Relaxed surfaces of Fe3GeTe2 (P63/mmc)

Miller indices refer to the conventional cell with roughly a = 4.0 Å, c = 16.2 Å. A slab's termination, or an adsorbate's site, needn't be the most stable one. Unless it was free, the lattice is the bulk crystal's, which may come from another functional.

A (0001) slab (6 Fe, 2 Ge and 4 Te atoms, net moment 14 μB), relaxed in r2SCAN+rVV10:
12
Lattice="4.0327 0 0 -2.0164 3.4925 0 0 0 27.7557" pbc="T T F"
Te 2.016 1.164 7.134
Fe 0 0 8.536
Fe 2.016 1.164 9.733
Ge 0 2.328 9.755
Fe 0 0 10.96
Te 2.016 1.164 12.353
Te 0 2.328 15.403
Fe 0 0 16.796
Ge 2.016 1.164 18.001
Fe 0 2.328 18.022
Fe 0 0 19.22
Te 0 2.328 20.621
